Relaxed crystal structures

Fe2CoSi (Fm-3m), relaxed in r2SCAN:
{"group": "Fm-3m", "cell": {"a": 5.632}, "sites": [["Fe", "8c", 0.25, 0.25, 0.25], ["Co", "4a", 0, 0, 0], ["Si", "4b", 0.5, 0.5, 0.5]]}

Cu2MnSi (I4/mmm), relaxed in r2SCAN:
{"group": "I4/mmm", "cell": {"a": 3.608, "c": 7.506}, "sites": [["Cu", "4d", 0, 0.5, 0.25], ["Mn", "2a", 0, 0, 0], ["Si", "2b", 0, 0, 0.5]]}
